Relaxed structures: Fm-3m BaF2(110) on Pnnm RuSb2(110)

2 cells of BaF2(110) on 2 of RuSb2(110), with [001] along [001]; the film is strained by +4.0% and +3.0% in the plane and −3.1% along its normal. The learned potential PET-MAD placed the film on the substrate, for up to three pairs of terminations. DFT then relaxed up to 6 Å on each side of the interface, with the rest of the substrate held and the rest of the film rigid, and the same atoms of each slab alone.

The interface (18 Ba, 36 F, 20 Ru and 40 Sb atoms), relaxed in r2SCAN+rVV10:
114
Lattice="6.4025 0 0 0 8.9645 0 0 0 53.76" pbc="T T F"
Sb 0.001 3.891 6.725
Sb 3.202 3.891 6.725
Sb 1.603 8.887 7.669
Sb 4.805 8.887 7.669
Ru 1.6 2.451 8.354
Ru 4.802 2.451 8.354
Ru 0 6.933 8.441
Ru 3.202 6.933 8.441
Sb 1.604 4.994 9.251
Sb 4.805 4.994 9.251
Sb 0.002 1.89 10.416
Sb 3.203 1.89 10.416
Sb 0 8.002 10.813
Sb 3.202 8.002 10.813
Sb 1.601 4.89 12.082
Sb 4.802 4.89 12.082
Ru 0 2.922 12.867
Ru 3.201 2.922 12.867
Ru 1.601 7.405 12.867
Ru 4.802 7.405 12.867
Sb 1.601 0.955 13.652
Sb 4.802 0.955 13.652
Sb 0 6.853 14.913
Sb 3.201 6.853 14.913
Sb 0 3.994 15.273
Sb 3.201 3.994 15.273
Sb 1.601 0.928 16.534
Sb 4.802 0.928 16.534
Ru 1.601 3.442 17.319
Ru 4.802 3.442 17.319
Ru 0 7.925 17.319
Ru 3.201 7.925 17.319
Sb 1.601 5.957 18.104
Sb 4.802 5.957 18.104
Sb 0 2.891 19.365
Sb 3.201 2.891 19.365
Sb 0 0.032 19.725
Sb 3.201 0.032 19.725
Sb 1.601 5.93 20.986
Sb 4.802 5.93 20.986
Ru 0 3.962 21.771
Ru 3.201 3.962 21.771
Ru 1.601 8.445 21.771
Ru 4.802 8.445 21.771
Sb 1.601 1.994 22.556
Sb 4.802 1.994 22.556
Sb 3.202 7.824 23.809
Sb 6.4 7.873 23.832
Sb 3.205 4.977 24.225
Sb 6.4 5.003 24.231
Sb 1.657 1.887 25.365
Sb 4.738 1.892 25.375
Ru 6.398 0.034 26.206
Ru 3.2 8.854 26.159
Ru 1.635 4.442 26.287
Ru 4.771 4.44 26.317
Sb 1.591 6.987 27.012
Sb 4.816 6.991 27.017
Sb 0.015 2.825 27.688
Sb 3.177 3.324 28.122
F 2.915 4.427 29.906
Ba 0.12 0.513 30.363
Ba 0.231 5.329 30.36
F 5.111 7.398 30.375
F 1.626 7.462 30.503
F 5.762 2.947 30.875
F 1.85 0.883 32.25
Ba 3.541 3.035 32.343
Ba 3.41 7.425 32.346
F 4.935 0.665 32.408
F 1.831 5.157 32.418
F 5 5.281 32.435
Ba 0.256 0.764 34.47
F 1.862 2.977 34.476
F 5.086 2.989 34.472
Ba 0.249 5.229 34.506
F 1.795 7.496 34.474
F 5.095 7.475 34.505
F 1.881 0.751 36.598
F 5.025 0.753 36.598
Ba 3.453 2.994 36.598
F 1.881 5.233 36.598
F 5.025 5.236 36.598
Ba 3.453 7.476 36.598
Ba 0.252 0.752 38.706
F 1.823 2.995 38.706
F 5.082 2.992 38.706
Ba 0.252 5.235 38.706
F 1.823 7.477 38.706
F 5.082 7.474 38.706
F 1.881 0.751 40.813
F 5.025 0.753 40.814
Ba 3.453 2.994 40.813
F 1.881 5.233 40.813
F 5.025 5.236 40.814
Ba 3.453 7.476 40.813
Ba 0.253 0.753 42.911
F 5.087 2.991 42.948
Ba 0.253 5.236 42.911
F 5.087 7.473 42.948
F 1.827 2.992 42.95
F 1.827 7.474 42.95
F 1.883 0.748 45.037
F 5.024 0.749 45.04
F 1.883 5.23 45.037
F 5.024 5.231 45.04
Ba 3.454 2.99 45.142
Ba 3.454 7.472 45.142
Ba 0.254 0.746 47
Ba 0.254 5.228 47
F 1.671 2.987 47.083
F 5.243 2.985 47.081
F 1.671 7.47 47.083
F 5.243 7.467 47.081

The strained slab of Fm-3m BaF2(110) alone (18 Ba and 36 F atoms), relaxed in r2SCAN+rVV10:
54
Lattice="6.4025 0 0 0 8.9645 0 0 0 30.24" pbc="T T F"
Ba 0.235 0.677 6.826
F 1.665 2.919 6.755
F 5.208 2.92 6.756
Ba 0.235 5.16 6.827
F 1.665 7.402 6.754
F 5.207 7.402 6.756
Ba 3.436 2.921 8.703
Ba 3.435 7.403 8.703
F 1.865 0.679 8.793
F 5.005 0.679 8.793
F 1.865 5.161 8.794
F 5.005 5.161 8.794
Ba 0.233 0.681 10.925
F 1.801 2.921 10.89
F 5.069 2.921 10.89
Ba 0.233 5.163 10.925
F 1.801 7.403 10.89
F 5.068 7.404 10.89
F 1.862 0.68 13.015
F 5.006 0.682 13.016
Ba 3.434 2.922 13.015
F 1.862 5.162 13.015
F 5.006 5.164 13.016
Ba 3.434 7.404 13.015
Ba 0.233 0.681 15.123
F 1.804 2.923 15.123
F 5.063 2.921 15.123
Ba 0.233 5.163 15.123
F 1.804 7.406 15.123
F 5.063 7.403 15.123
F 1.862 0.68 17.231
F 5.006 0.682 17.231
Ba 3.434 2.922 17.231
F 1.862 5.162 17.231
F 5.006 5.164 17.231
Ba 3.434 7.404 17.231
Ba 0.233 0.682 19.328
Ba 0.233 5.164 19.328
F 1.808 2.92 19.368
F 5.067 2.92 19.366
F 1.808 7.402 19.368
F 5.067 7.402 19.366
F 1.864 0.677 21.455
F 5.005 0.677 21.457
F 1.864 5.159 21.455
F 5.005 5.16 21.457
Ba 3.435 2.918 21.559
Ba 3.435 7.401 21.559
Ba 0.235 0.674 23.418
Ba 0.235 5.157 23.418
F 1.652 2.916 23.5
F 5.224 2.914 23.498
F 1.652 7.398 23.5
F 5.224 7.396 23.498
